Relaxed crystal structures

Ca2Ge2As3P (C2), relaxed in r2SCANh:
{"group": "C2", "cell": {"a": 10.798, "b": 6.823, "c": 6.825, "beta": 127.6}, "sites": [["Ca", "4c", 0.1157, 0, 0.8603], ["Ge", "4c", 0.122, 0.4878, 0.3764], ["As", "2a", 0, 0.6742, 0], ["As", "4c", 0.2515, 0.737, 0.6891], ["P", "2b", 0, 0.3087, 0.5]]}

Mg2Ge2As3P (C2), relaxed in r2SCANh:
{"group": "C2", "cell": {"a": 12.359, "b": 5.931, "c": 5.876, "beta": 117.92}, "sites": [["Mg", "4c", 0.1206, 0, 0.8633], ["Ge", "4c", 0.1235, 0.4882, 0.3785], ["As", "2a", 0, 0.7145, 0], ["As", "4c", 0.2503, 0.7412, 0.7267], ["P", "2b", 0, 0.2752, 0.5]]}

Ca2Si2As3P (C2), relaxed in r2SCANh:
{"group": "C2", "cell": {"a": 10.514, "b": 6.754, "c": 6.742, "beta": 128.34}, "sites": [["Ca", "4c", 0.1173, 0, 0.8621], ["Si", "4c", 0.1214, 0.4877, 0.3758], ["As", "2a", 0, 0.6658, 0], ["As", "4c", 0.2513, 0.7373, 0.6794], ["P", "2b", 0, 0.3182, 0.5]]}

Mg2Si2Sb3P (C2), relaxed in r2SCANh:
{"group": "C2", "cell": {"a": 12.753, "b": 6.268, "c": 6.157, "beta": 117.33}, "sites": [["Mg", "4c", 0.1134, 0, 0.8446], ["Si", "4c", 0.1185, 0.4587, 0.3875], ["Sb", "2a", 0, 0.6849, 0], ["Sb", "4c", 0.2489, 0.7227, 0.7233], ["P", "2b", 0, 0.2668, 0.5]]}

Ca2Si2Sb3P (C2), relaxed in r2SCANh:
{"group": "C2", "cell": {"a": 10.989, "b": 7.137, "c": 7.136, "beta": 125.87}, "sites": [["Ca", "4c", 0.0962, 0, 0.8337], ["Si", "4c", 0.115, 0.4592, 0.38], ["Sb", "2a", 0, 0.644, 0], ["Sb", "4c", 0.2497, 0.7126, 0.6888], ["P", "2b", 0, 0.2946, 0.5]]}
